Relaxed point defects in In8SbAs7 (F-43m)

Each is one defect in a periodic cell, named by the atoms that it adds and removes. Nearby atoms may have rearranged, and its site needn't be the most stable one. Unless it was free, the lattice is the bulk crystal's, which may come from another functional.

Ge in place of one As atom (As55GeIn64Sb8, charge -1), relaxed in r2SCAN+rVV10:
128
Lattice="-12.2778 0 12.2778 0 12.2778 12.2778 -12.2778 12.2778 0" pbc="T T T"
Sb -0.001 -0.002 0.001
As -3.074 3.073 0.004
As -9.208 9.205 0.007
As -3.074 0.003 3.073
As -6.135 3.067 3.066
As -0.006 3.072 3.073
As -9.21 6.143 3.067
As -3.067 6.136 3.067
As -12.276 9.203 3.074
As -6.143 9.211 3.067
As -9.207 12.272 3.074
In -4.605 4.605 4.605
In -7.672 7.672 4.606
In -10.752 10.748 4.605
In -13.806 13.804 4.605
As -9.211 3.066 6.143
As -3.067 3.067 6.135
As -6.139 6.139 6.139
As -9.211 9.211 6.135
As -3.068 9.211 6.143
As -12.276 12.279 6.141
As -15.344 9.21 6.162
As -9.207 15.349 6.162
In -7.672 4.606 7.672
In -10.697 7.727 7.727
In -4.606 7.673 7.672
In -13.808 10.747 7.661
In -7.728 10.697 7.728
In -10.743 13.813 7.659
In -16.829 13.859 7.727
In -13.859 16.829 7.727
As -9.206 0.004 9.205
As -12.276 3.074 9.204
As -6.144 3.067 9.211
As -9.211 6.135 9.211
As -3.067 6.143 9.21
As -15.349 6.163 9.207
As -18.394 9.208 9.21
As -12.288 9.212 9.212
As -6.136 9.211 9.211
As -0.008 9.206 9.207
As -15.344 12.268 9.21
As -9.209 12.291 9.21
As -3.075 12.273 9.206
As -12.267 15.346 9.209
As -6.164 15.351 9.204
As -9.211 18.396 9.211
In -13.809 7.66 10.745
In -7.727 7.727 10.698
In -16.893 10.746 10.744
In -10.682 10.686 10.683
In -7.657 13.814 10.742
In -13.868 13.871 10.685
In -16.828 16.828 10.696
In -10.744 16.894 10.744
In -10.751 4.604 10.75
In -4.605 10.749 10.752
In -19.952 13.806 10.752
In -13.807 19.951 10.752
As -9.205 3.074 12.275
As -12.277 6.142 12.278
As -15.344 9.211 12.266
As -9.211 9.212 12.289
As -3.074 9.203 12.276
As -18.415 12.277 12.278
Sb -12.277 12.276 12.277
As -6.142 12.279 12.276
As -15.345 15.344 12.287
As -9.209 15.346 12.266
Sb -18.417 18.414 12.292
As -12.277 18.414 12.277
In -13.805 4.605 13.804
In -10.743 7.66 13.812
In -7.659 10.747 13.809
In -19.952 10.751 13.806
In -16.894 13.81 13.81
In -4.605 13.804 13.805
In -13.808 16.892 13.808
In -10.752 19.951 13.807
In -16.828 7.728 13.858
In -13.869 10.685 13.87
In -22.965 13.87 13.87
In -10.684 13.871 13.868
In -20.01 16.823 13.893
In -7.727 16.829 13.859
In -16.824 20.008 13.892
In -13.871 22.963 13.871
As -12.266 9.211 15.344
As -6.162 9.209 15.346
As -15.344 12.289 15.344
As -9.21 12.268 15.344
As -18.393 15.344 15.348
As -12.287 15.344 15.344
As -15.342 18.391 15.342
As -9.205 6.163 15.351
In -13.857 7.727 16.829
In -16.827 10.697 16.827
In -20.011 13.889 16.823
In -7.726 13.858 16.829
In -22.942 16.822 16.822
In -10.695 16.827 16.827
In -13.892 20.007 16.825
In -16.823 22.941 16.823
In -10.743 10.745 16.894
In -13.809 13.809 16.894
In -16.92 16.921 16.92
In -19.908 19.912 16.927
As -9.21 9.208 18.395
Sb -18.416 12.292 18.416
As -12.278 12.276 18.414
As -15.347 15.344 18.392
Sb -24.539 18.415 18.416
Ge -18.409 18.414 18.413
Sb -12.292 18.414 18.417
Sb -18.417 24.539 18.417
In -19.91 16.932 19.907
In -16.923 19.914 19.91
In -13.807 10.752 19.952
In -10.751 13.806 19.952
In -16.824 13.891 20.011
In -13.893 16.823 20.009
In -22.945 20.012 20.012
In -20.011 22.942 20.012
In -16.822 16.822 22.941
In -20.011 20.012 22.945
In -13.87 13.87 22.964
In -22.964 22.964 22.964
Sb -18.416 18.415 24.539

One interstitial H atom (As28HIn32Sb4, charge +1), loosely relaxed in r2SCAN+rVV10:
65
Lattice="0 12.2778 0 -12.2778 0 0 0 0 12.2778" pbc="T T T"
As -6.152 0.001 0.008
As -3.07 3.07 0
As -12.265 6.129 0.014
Sb -6.13 6.145 0.026
As -9.209 9.204 0.002
In -4.598 1.514 1.508
In -1.528 4.602 1.522
In -10.746 7.672 1.528
In -7.676 10.745 1.525
In -10.69 1.586 1.59
In -7.735 4.545 1.581
In -4.532 7.741 1.594
In -1.579 10.694 1.586
As -6.148 3.024 3.027
As -3.058 0.013 3.061
As -0.009 3.068 3.064
As -9.219 6.14 3.059
As -3.063 6.13 3.064
As -12.269 9.208 3.064
As -6.134 9.22 3.063
As -9.214 12.261 3.064
In -7.739 1.578 4.539
In -10.692 4.543 4.54
In -4.559 4.508 4.515
In -1.559 7.703 4.533
In -4.563 10.727 4.531
In -1.523 1.533 4.602
In -7.722 7.731 4.552
In -10.745 10.743 4.601
As -6.356 5.886 5.934
As -12.264 0.007 6.122
Sb -6.127 0.025 6.14
As -9.247 3.029 6.133
As -3.06 3.063 6.139
Sb -12.251 6.149 6.141
As -9.21 9.219 6.146
As -3.013 9.264 6.091
H -5.436 6.655 6.835
In -10.767 1.516 7.684
In -4.536 1.595 7.74
In -7.758 4.509 7.73
In -1.566 4.557 7.702
In -10.679 7.738 7.741
In -7.73 10.726 7.707
In -1.489 10.787 7.672
In -4.288 8.007 7.972
As -9.214 0.006 9.213
As -6.144 3.054 9.225
As -0.005 3.069 9.207
As -9.221 6.124 9.221
As -0.006 9.211 9.211
As -3.067 12.266 9.212
As -3.026 6.12 9.257
As -6.174 9.253 9.256
In -1.591 1.589 10.687
In -4.573 4.549 10.708
In -7.735 7.696 10.711
In -10.686 10.687 10.69
In -7.682 1.525 10.757
In -10.759 4.594 10.752
In -1.49 7.678 10.787
In -4.604 10.779 10.782
Sb -12.275 0.002 12.273
As -9.216 3.065 12.273
As -3.063 9.214 12.274

One interstitial O atom (As28In32OSb4, charge -2), relaxed in r2SCAN+rVV10:
65
Lattice="0 12.2778 0 -12.2778 0 0 0 0 12.2778" pbc="T T T"
As -6.12 0.027 0.028
As -12.25 6.157 0.027
As -3.052 9.225 0.027
Sb -12.147 0.128 0.094
Sb -6.235 6.041 0.148
In -4.533 1.547 1.549
In -1.553 4.643 1.547
In -10.734 7.741 1.549
In -7.633 10.718 1.543
In -4.561 7.713 1.581
In -1.527 10.753 1.556
In -10.477 1.794 1.79
In -7.905 4.367 1.806
O -9.186 3.084 3.084
As -5.971 3.091 3.095
As -0.114 3.092 3.086
As -3.043 6.193 3.097
As -9.185 6.302 3.092
As -6.085 9.229 3.096
As -0.005 9.242 3.087
As -9.181 12.156 3.085
As -3.037 12.273 3.089
In -7.889 1.793 4.379
In -10.472 4.379 4.377
In -1.548 1.551 4.638
In -4.534 4.639 4.641
In -7.64 7.738 4.64
In -1.531 7.733 4.602
In -10.724 10.726 4.638
In -4.542 10.738 4.6
Sb -6.19 0.13 6.054
Sb -12.141 6.079 6.053
As -12.248 0.028 6.155
As -3.035 3.101 6.193
As -6.115 6.161 6.161
As -9.176 9.238 6.193
As -3.045 9.228 6.173
As -9.177 3.094 6.296
In -10.726 1.552 7.73
In -4.542 1.587 7.722
In -7.633 4.639 7.734
In -1.529 4.636 7.714
In -10.69 7.73 7.722
In -4.585 7.696 7.702
In -7.642 10.747 7.713
In -1.501 10.775 7.689
As -3.046 0.013 9.233
As -6.083 3.095 9.23
As -0.006 3.1 9.217
As -9.181 6.188 9.228
As -3.053 6.165 9.243
As -12.263 9.228 9.232
As -6.114 9.226 9.244
As -9.177 12.271 9.217
In -7.635 1.543 10.714
In -1.536 1.59 10.726
In -10.732 4.639 10.715
In -10.686 10.739 10.724
In -4.562 4.609 10.753
In -7.669 7.711 10.75
In -1.51 7.693 10.775
In -4.584 10.769 10.777
As -9.188 3.087 12.149
As -3.043 3.093 12.274
As -9.185 9.229 12.272

One interstitial O atom (As28In32OSb4), loosely relaxed in r2SCAN+rVV10:
65
Lattice="0 12.2778 0 -12.2778 0 0 0 0 12.2778" pbc="T T T"
Sb -0.035 0.082 0.025
As -9.207 3.04 0.004
As -3.078 9.208 0.005
As -6.114 12.27 0.026
In -1.821 4.813 1.25
In -4.556 1.551 1.54
In -10.74 7.687 1.535
In -7.638 10.691 1.501
In -10.544 1.467 1.629
In -7.722 4.549 1.565
In -4.569 7.735 1.59
In -1.592 10.712 1.582
O -1.186 3.088 2.201
As -9.199 6.152 3.049
As -3.061 0.005 3.098
As -6.142 3.054 3.051
As -3.108 6.165 3.087
As -12.276 9.223 3.055
As -6.159 9.179 3.072
As -9.123 12.155 3.112
As -12.115 2.721 3.305
In -10.742 4.619 4.508
In -1.618 7.785 4.536
In -4.583 10.696 4.526
In -7.731 1.592 4.551
In -4.605 4.561 4.589
In -7.663 7.641 4.621
In -10.737 10.695 4.637
In -1.528 1.362 4.788
As -3.066 3.039 6.143
As -9.294 3.059 6.083
As -6.14 6.094 6.134
Sb -0.046 6.178 6.126
As -3.118 9.218 6.142
Sb -6.155 12.274 6.146
As -9.202 9.162 6.16
As -12.25 12.136 6.262
In -7.742 4.58 7.603
In -10.735 1.497 7.687
In -4.544 1.561 7.734
In -1.601 4.555 7.718
In -4.627 7.651 7.656
In -7.737 10.677 7.736
In -1.574 10.674 7.733
In -10.704 7.71 7.753
As -6.246 3.017 9.122
As -0.004 3.061 9.182
As -9.232 6.091 9.208
As -3.098 6.137 9.201
As -6.146 9.186 9.207
As -0.024 9.173 9.243
As -9.215 12.259 9.234
As -3.072 12.257 9.236
In -4.718 4.563 10.546
In -1.627 1.647 10.685
In -10.765 4.561 10.75
In -7.783 7.734 10.669
In -10.767 10.724 10.708
In -4.628 10.729 10.75
In -7.666 1.498 10.768
In -1.557 7.658 10.754
As -3.25 3.111 12.123
As -12.256 6.154 12.261
Sb -6.167 6.167 12.253
As -9.248 9.228 12.261

One interstitial S atom (As28In32SSb4, charge -2), relaxed in r2SCAN+rVV10:
65
Lattice="0 12.2778 0 -12.2778 0 0 0 0 12.2778" pbc="T T T"
As -6.12 0.014 0.016
Sb -0.02 0.013 0.021
Sb -6.124 6.117 0.015
As -0.038 6.096 0.037
As -9.218 9.196 -0.001
In -10.761 7.655 1.519
In -7.669 10.744 1.505
In -10.609 1.573 1.581
In -4.543 1.593 1.576
In -1.602 4.532 1.598
In -7.812 4.562 1.573
In -4.565 7.803 1.578
In -1.577 10.604 1.577
As -12.098 3.067 3.068
As -6.3 3.083 3.051
S -3.068 3.061 3.069
As -9.208 6.195 3.075
As -3.068 6.314 3.065
As -12.219 9.207 3.075
As -6.194 9.211 3.069
As -3.057 12.111 3.057
As -9.197 12.222 3.07
In -7.779 1.587 4.545
In -1.576 1.593 4.543
In -4.538 4.558 4.537
In -4.547 10.622 4.546
In -10.607 4.553 4.562
In -7.659 7.667 4.627
In -1.578 7.799 4.562
In -10.741 10.754 4.624
Sb -6.109 0.02 6.111
As -0.016 0.015 6.12
As -6.118 6.116 6.119
Sb -0.016 6.114 6.123
As -9.207 9.205 6.145
As -9.197 3.062 6.189
As -3.07 9.208 6.19
As -3.055 3.081 6.301
In -10.743 1.51 7.659
In -7.669 4.627 7.666
In -10.705 7.711 7.715
In -4.627 7.668 7.66
In -7.706 10.71 7.702
In -1.508 10.743 7.665
In -4.547 1.588 7.785
In -1.576 4.559 7.812
As -12.218 3.06 9.208
As -6.194 3.063 9.199
As -9.217 6.135 9.215
As -3.075 6.195 9.208
As -6.146 9.206 9.206
As -0.002 9.197 9.217
As -3.069 12.22 9.198
As -9.209 12.268 9.208
In -1.58 1.571 10.609
In -4.565 4.554 10.607
In -7.66 1.508 10.743
In -7.716 7.711 10.701
In -10.706 10.7 10.703
In -4.626 10.754 10.741
In -10.758 4.616 10.759
In -1.52 7.655 10.761
As -3.07 3.066 12.097
As -9.207 3.059 12.219
As -3.076 9.208 12.22

One interstitial S atom (As28In32SSb4), loosely relaxed in r2SCAN+rVV10:
65
Lattice="0 12.2778 0 -12.2778 0 0 0 0 12.2778" pbc="T T T"
As -6.104 0.019 0.03
As -9.228 3.041 0.024
Sb -0.024 0.109 0.05
In -1.88 4.956 1.173
In -4.513 1.582 1.547
In -7.708 4.541 1.549
In -10.74 7.715 1.525
In -7.601 10.679 1.482
In -4.574 7.751 1.589
In -1.596 10.718 1.577
In -10.474 1.414 1.677
S -1.274 2.772 2.005
As -9.188 6.165 3.015
As -6.135 3.057 3.053
As -3.123 6.2 3.099
As -12.273 9.235 3.054
As -6.168 9.165 3.076
As -9.053 12.1 3.139
As -3.083 12.25 3.121
As -11.909 2.602 3.529
In -10.689 4.678 4.534
In -1.611 7.804 4.537
In -4.605 10.674 4.537
In -7.71 1.587 4.563
In -4.608 4.567 4.586
In -7.675 7.637 4.621
In -10.729 10.695 4.643
In -1.554 1.319 4.837
As -3.078 3.039 6.147
As -9.285 3.054 6.084
As -6.148 6.092 6.132
Sb -0.056 6.179 6.129
As -3.122 9.218 6.147
As -9.209 9.147 6.166
Sb -6.152 12.263 6.165
As -12.243 12.111 6.291
In -7.749 4.572 7.597
In -4.64 7.659 7.647
In -10.736 1.5 7.692
In -4.538 1.547 7.749
In -1.603 4.543 7.716
In -7.75 10.67 7.739
In -1.577 10.661 7.741
In -10.705 7.695 7.761
As -6.273 3.001 9.101
As -0.006 3.063 9.189
As -9.227 6.083 9.215
As -3.096 6.151 9.178
As -6.147 9.195 9.208
As -0.012 9.179 9.237
As -9.218 12.259 9.238
As -3.052 12.259 9.247
In -4.785 4.611 10.47
In -1.636 1.676 10.71
In -7.793 7.749 10.666
In -1.571 7.695 10.725
In -10.785 10.744 10.715
In -4.637 10.753 10.745
In -7.683 1.502 10.781
In -10.775 4.566 10.756
As -3.322 3.172 12.052
As -12.251 6.215 12.218
Sb -6.174 6.186 12.246
As -9.246 9.251 12.249
As -3.086 9.223 12.275

One interstitial S atom (As28In32SSb4, charge -1, atomic moments summing to 0.6 μB), relaxed in r2SCAN+rVV10:
65
Lattice="0 12.2778 0 -12.2778 0 0 0 0 12.2778" pbc="T T T"
As -6.138 -0.001 0.002
Sb -0.025 -0.001 0.002
As -0.035 6.106 0.028
In -4.511 1.522 1.511
In -10.746 7.642 1.516
In -7.691 10.753 1.509
In -10.669 1.571 1.583
In -7.755 4.566 1.566
In -1.643 4.577 1.559
In -4.583 7.821 1.575
In -1.556 10.59 1.575
As -6.18 3.092 3.038
As -12.208 3.062 3.074
S -3.073 3.051 3.081
As -9.211 6.145 3.071
As -3.077 6.33 3.062
As -12.196 9.202 3.076
As -6.214 9.217 3.071
As -3.049 12.099 3.055
As -9.194 12.272 3.072
In -7.708 1.599 4.534
In -4.559 10.621 4.546
In -1.584 1.518 4.612
In -10.669 4.553 4.566
In -4.512 4.624 4.6
In -7.68 7.658 4.622
In -1.572 7.81 4.558
In -10.719 10.761 4.619
Sb -6.103 0.01 6.125
As -9.194 3.061 6.14
As -6.137 6.129 6.135
Sb -0.027 6.133 6.137
As -9.204 9.206 6.146
As 0 12.266 6.147
As -3.073 9.208 6.182
As -3.048 3.083 6.306
In -10.718 1.515 7.652
In -7.691 4.623 7.659
In -10.7 7.721 7.72
In -4.62 7.669 7.664
In -7.703 10.7 7.71
In -1.526 10.732 7.679
In -4.554 1.59 7.787
In -1.556 4.556 7.824
As -12.196 3.057 9.212
As -6.211 3.065 9.193
As -9.219 6.135 9.214
As -3.073 6.183 9.207
As -6.139 9.203 9.206
As -0.005 9.197 9.217
As -3.072 12.23 9.203
As -9.203 12.265 9.206
In -1.573 1.576 10.604
In -4.583 4.558 10.594
In -7.678 1.513 10.749
In -7.723 7.721 10.691
In -10.7 10.694 10.692
In -4.622 10.747 10.738
In -10.745 4.619 10.77
In -1.526 7.658 10.755
As -3.079 3.07 12.087
As -3.073 9.208 12.226
As -9.21 3.062 12.265
Sb -6.116 6.138 12.275
As -9.22 9.199 12.276

One interstitial Al atom (AlAs56In64Sb8, charge +3), relaxed in r2SCAN+rVV10:
129
Lattice="-12.2778 0 12.2778 0 12.2778 12.2778 -12.2778 12.2778 0" pbc="T T T"
As -3.067 3.072 0.003
Sb -6.133 6.132 0.003
As -9.202 9.201 0.002
As -3.073 0.025 3.063
As -6.131 3.072 3.068
As -9.195 6.145 3.068
As -6.142 9.199 3.066
In -4.609 4.615 4.591
In -7.668 7.673 4.603
In -10.752 10.759 4.609
In -13.813 13.823 4.6
As -3.075 3.081 6.118
As -6.138 6.142 6.127
As -9.211 9.218 6.116
As -12.285 12.29 6.129
As -9.199 3.056 6.153
As -3.055 9.202 6.154
In -7.671 4.62 7.64
In -4.619 7.676 7.642
In -10.717 7.755 7.695
In -7.748 10.727 7.694
In -13.804 10.759 7.662
In -10.754 13.814 7.659
In -16.831 13.874 7.69
In -13.87 16.836 7.695
As -6.176 3.047 9.179
As -12.259 3.055 9.213
As -15.345 6.145 9.219
As -9.234 6.123 9.178
As -3.05 6.177 9.181
As -18.412 9.201 9.212
As -12.296 9.218 9.203
As -6.124 9.24 9.178
As -15.383 12.277 9.194
As -9.213 12.304 9.199
As -3.053 12.261 9.216
As -6.14 15.348 9.218
As -12.276 15.382 9.197
As -9.202 18.412 9.213
As -12.273 21.477 9.214
In -16.848 16.847 10.541
In -7.845 7.847 10.565
In -13.821 13.819 10.61
In -10.772 4.62 10.741
In -13.809 7.673 10.746
In -16.879 10.717 10.743
In -10.718 10.726 10.665
In -4.617 10.773 10.744
In -19.954 13.793 10.737
In -7.668 13.814 10.746
In -10.717 16.879 10.744
In -13.797 19.952 10.745
As -9.235 3.046 12.236
Sb -6.17 6.175 12.246
As -3.045 9.239 12.244
As -12.285 6.142 12.274
As -15.347 9.199 12.271
As -9.232 9.239 12.287
As -18.439 12.242 12.252
Sb -12.295 12.298 12.311
As -6.137 12.29 12.276
As -9.196 15.348 12.273
As -12.238 18.44 12.257
As -15.399 15.407 12.361
In -13.822 4.615 13.804
In -10.768 7.675 13.793
In -19.95 10.718 13.813
In -7.669 10.772 13.796
In -16.866 13.61 13.828
In -4.61 13.826 13.803
In -20.15 16.844 13.844
Al -16.871 16.872 13.815
In -13.604 16.864 13.829
In -10.716 19.952 13.816
In -16.844 20.154 13.848
In -16.827 7.718 13.864
In -13.854 10.644 13.865
In -23.002 13.873 13.86
In -10.641 13.855 13.866
In -7.717 16.827 13.867
In -13.87 23.003 13.868
As -12.294 3.08 15.338
As -15.345 6.138 15.345
As -21.497 12.278 15.309
As -18.332 15.406 15.291
As -15.402 18.334 15.289
As -12.273 21.499 15.316
As -9.23 6.176 15.364
As -12.257 9.201 15.356
As -6.169 9.239 15.37
As -15.296 12.23 15.394
As -9.196 12.261 15.359
As -12.225 15.299 15.398
In -13.867 7.725 16.822
In -16.825 10.643 16.836
In -7.718 13.872 16.821
In -22.995 16.834 16.82
In -10.639 16.831 16.837
In -16.824 23.004 16.824
In -10.731 10.734 16.891
In -20.079 13.821 16.87
In -13.778 13.779 16.915
In -19.946 19.951 16.896
In -13.819 20.08 16.873
In -16.864 16.863 17.085
Sb -12.273 6.157 18.416
Sb -18.378 12.298 18.395
As -12.255 12.253 18.435
Sb -6.157 12.273 18.418
As -21.493 15.381 18.415
Sb -12.292 18.384 18.399
As -21.478 21.477 18.419
As -15.375 21.499 18.419
As -15.294 15.3 18.466
As -18.434 18.439 18.454
In -13.799 10.735 19.959
In -10.735 13.8 19.955
In -19.948 16.879 19.976
In -22.958 20 20.012
In -16.875 19.951 19.976
In -20.001 22.955 20.012
In -16.825 13.856 20.051
In -13.854 16.83 20.052
As -21.483 24.546 21.487
In -13.869 13.873 22.972
In -16.825 16.828 22.975
In -19.995 19.994 22.975
In -22.958 22.955 22.969
Sb -12.275 12.272 24.535

One interstitial Al atom (AlAs56In64Sb8, charge +2, atomic moments summing to 0.6 μB), loosely relaxed in r2SCAN+rVV10:
129
Lattice="-12.2778 0 12.2778 0 12.2778 12.2778 -12.2778 12.2778 0" pbc="T T T"
Sb -0.006 0.007 0.007
As -3.066 3.066 0.012
Sb -6.107 6.106 0.034
As -9.246 9.244 0.051
As -3.067 0.009 3.068
As -6.13 3.073 3.071
As -0.011 3.066 3.067
As -9.207 6.148 3.073
As -3.072 6.13 3.072
As -12.273 9.219 3.071
As -6.148 9.209 3.078
As -9.218 12.273 3.071
In -4.613 4.613 4.614
In -7.671 7.67 4.616
In -10.743 10.743 4.613
In -13.812 13.811 4.612
Sb -6.105 0.04 6.105
As -9.209 3.079 6.145
As -3.071 3.074 6.129
Sb -12.269 6.139 6.138
As -6.14 6.14 6.14
Sb -0.035 6.107 6.108
As -15.306 9.236 6.119
As -9.208 9.209 6.133
As -3.078 9.209 6.147
As -12.279 12.278 6.131
Sb -6.138 12.268 6.139
As -9.237 15.308 6.12
In -7.669 4.615 7.67
In -10.682 7.729 7.727
In -4.615 7.67 7.671
In -7.729 10.683 7.729
In -13.782 10.76 7.68
In -10.762 13.785 7.682
In -16.821 13.891 7.738
In -13.885 16.819 7.741
As -9.245 0.059 9.245
As -12.271 3.072 9.216
As -6.145 3.078 9.208
As -15.303 6.117 9.238
As -9.207 6.135 9.206
As -3.073 6.148 9.207
As -12.276 9.209 9.207
As -6.134 9.209 9.208
As -0.053 9.245 9.248
As -15.343 12.277 9.195
As -9.207 12.279 9.207
As -3.07 12.273 9.218
As -12.278 15.342 9.203
As -6.119 15.307 9.238
In -10.74 4.615 10.74
In -7.726 7.728 10.683
In -10.688 10.691 10.687
In -4.613 10.743 10.743
In -13.871 13.867 10.703
In -16.824 16.829 10.687
In -13.782 7.683 10.759
In -16.847 10.79 10.781
In -19.935 13.838 10.762
In -7.682 13.785 10.763
In -10.786 16.853 10.783
In -13.834 19.937 10.767
As -9.217 3.072 12.271
As -12.277 6.132 12.277
Sb -6.137 6.139 12.269
As -15.346 9.195 12.276
As -9.208 9.209 12.275
As -3.071 9.219 12.273
As -18.429 12.279 12.282
Sb -12.278 12.276 12.277
As -6.131 12.278 12.279
As -15.351 15.349 12.284
As -9.203 15.343 12.277
As -12.284 18.42 12.285
In -13.81 4.612 13.812
In -10.758 7.683 13.781
In -19.941 10.759 13.837
In -7.681 10.759 13.782
In -16.876 13.808 13.806
In -4.611 13.811 13.813
In -19.992 16.814 13.843
In -13.81 16.874 13.809
In -10.765 19.938 13.835
In -16.814 19.995 13.843
In -16.824 7.739 13.89
In -13.868 10.702 13.868
In -22.966 13.869 13.867
In -10.703 13.867 13.87
In -7.741 16.82 13.885
In -13.867 22.967 13.868
As -9.237 6.117 15.303
As -12.277 9.193 15.344
As -6.12 9.236 15.305
As -15.349 12.285 15.348
As -9.194 12.277 15.344
As -18.419 15.341 15.343
As -15.34 18.418 15.341
As -12.285 15.348 15.35
In -19.944 19.942 16.713
In -13.889 7.738 16.825
In -16.826 10.689 16.826
In -10.783 10.789 16.845
In -19.996 13.843 16.818
In -7.738 13.891 16.822
In -22.968 16.817 16.818
In -10.688 16.829 16.824
In -16.845 16.853 16.842
In -13.843 19.996 16.815
In -16.817 22.968 16.817
In -13.807 13.807 16.876
As -12.281 12.279 18.43
As -15.344 15.342 18.418
As -18.454 18.459 18.454
As -21.449 21.455 18.455
In -13.837 10.759 19.941
In -10.761 13.839 19.936
In -19.948 16.724 19.95
In -16.713 19.942 19.945
Al -19.941 19.957 19.94
In -16.816 13.844 19.996
In -13.844 16.815 19.992
In -23.137 20.011 20.02
In -20.015 23.147 20.014
As -21.451 18.459 21.449
As -18.456 21.455 21.445
In -13.866 13.869 22.967
In -16.816 16.816 22.97
In -22.975 22.979 22.976
In -20.017 20.011 23.134

One interstitial B atom (As28BIn32Sb4, charge +3), loosely relaxed in r2SCAN+rVV10:
65
Lattice="0 12.2778 0 -12.2778 0 0 0 0 12.2778" pbc="T T T"
As -6.128 0.022 0.026
As -0.012 6.13 0.019
As -9.173 9.179 0.055
Sb -6.053 6.041 0.198
In -1.527 4.509 1.434
In -4.527 1.562 1.456
In -8.036 4.55 1.538
In -10.783 7.675 1.53
In -7.674 10.797 1.528
In -10.772 1.583 1.606
In -4.56 8.023 1.602
In -1.599 10.763 1.567
B -5.045 5.128 2.052
As -5.916 3.416 2.891
As -3.372 5.894 2.946
As -9.227 0.031 3.047
As -0.003 9.263 3.023
As -3.083 0.04 3.063
As -0.052 3.076 3.085
As -9.286 6.175 3.117
As -6.208 9.289 3.138
In -1.506 1.486 4.609
In -7.824 1.632 4.577
In -10.762 4.561 4.562
In -7.651 7.629 4.606
In -1.575 7.875 4.571
In -10.714 10.737 4.634
In -4.568 10.772 4.554
In -4.553 4.533 4.973
Sb -6.133 0.103 6.13
Sb -0.09 6.15 6.117
As -9.184 9.171 6.118
As -3.149 9.229 6.13
As -12.255 12.254 6.137
As -9.236 3.14 6.154
As -6.166 6.155 6.222
As -2.984 2.947 6.266
In -1.515 10.716 7.631
In -10.714 1.502 7.652
In -7.694 4.619 7.724
In -10.702 7.736 7.704
In -4.606 7.675 7.711
In -7.726 10.694 7.681
In -4.577 1.597 7.839
In -1.582 4.551 7.787
As -12.215 3.068 9.173
As -9.232 6.132 9.246
As -3.077 6.158 9.234
As -6.105 9.239 9.226
As -0.001 9.201 9.193
As -3.071 12.209 9.175
As -9.188 12.257 9.193
As -6.174 3.105 9.268
In -1.488 1.487 10.56
In -7.755 7.791 10.644
In -7.657 1.484 10.731
In -4.475 4.503 10.692
In -1.486 7.645 10.723
In -10.623 10.624 10.659
In -10.771 4.593 10.767
In -4.595 10.774 10.78
As -9.287 2.961 12.223
As -2.967 2.963 12.157
As -2.996 9.238 12.226
Sb -12.223 12.225 12.23

One interstitial B atom (As28BIn32Sb4, charge +2, atomic moments summing to 0.5 μB), loosely relaxed in r2SCAN+rVV10:
65
Lattice="0 12.2778 0 -12.2778 0 0 0 0 12.2778" pbc="T T T"
As -6.136 0.013 0.024
As -0.006 6.142 0.02
As -9.198 9.202 0.059
Sb -6.049 6.024 0.175
In -1.521 4.527 1.448
In -4.539 1.551 1.464
In -8.008 4.534 1.514
In -7.694 10.801 1.543
In -10.755 1.567 1.618
In -10.79 7.692 1.551
In -4.552 7.98 1.587
In -1.583 10.733 1.592
B -4.98 5.061 2.023
As -5.944 3.37 2.898
As -3.328 5.91 2.955
As -3.082 0.029 3.063
As -9.198 0.053 3.082
As -0.038 3.077 3.084
As -9.271 6.163 3.097
As -0.029 9.226 3.074
As -6.189 9.281 3.118
In -7.725 1.745 4.508
In -1.676 7.781 4.544
In -1.509 1.492 4.603
In -10.747 4.564 4.57
In -7.648 7.633 4.589
In -10.716 10.741 4.622
In -4.569 10.764 4.567
In -4.555 4.543 4.944
Sb -6.16 0.098 6.113
Sb -0.074 6.168 6.116
As -9.183 9.173 6.111
As -3.138 9.235 6.147
As -12.255 12.258 6.135
As -9.226 3.132 6.153
As -6.163 6.16 6.213
As -2.989 2.961 6.254
In -10.713 1.511 7.648
In -1.516 10.725 7.641
In -7.702 4.628 7.719
In -10.691 7.736 7.711
In -4.617 7.695 7.716
In -7.721 10.687 7.686
In -4.579 1.574 7.81
In -1.57 4.56 7.773
As -12.23 3.063 9.178
As -6.17 3.093 9.241
As -3.077 6.159 9.22
As -6.134 9.223 9.245
As 0.001 9.203 9.196
As -3.066 12.225 9.19
As -9.191 12.259 9.188
As -9.216 6.152 9.256
In -1.515 1.516 10.602
In -7.66 1.494 10.731
In -4.498 4.515 10.674
In -10.778 4.609 10.746
In -7.727 7.747 10.738
In -1.498 7.65 10.727
In -10.641 10.646 10.665
In -4.608 10.769 10.766
As -9.306 2.967 12.212
As -2.995 2.998 12.179
As -3.005 9.245 12.23
Sb -12.242 12.234 12.248
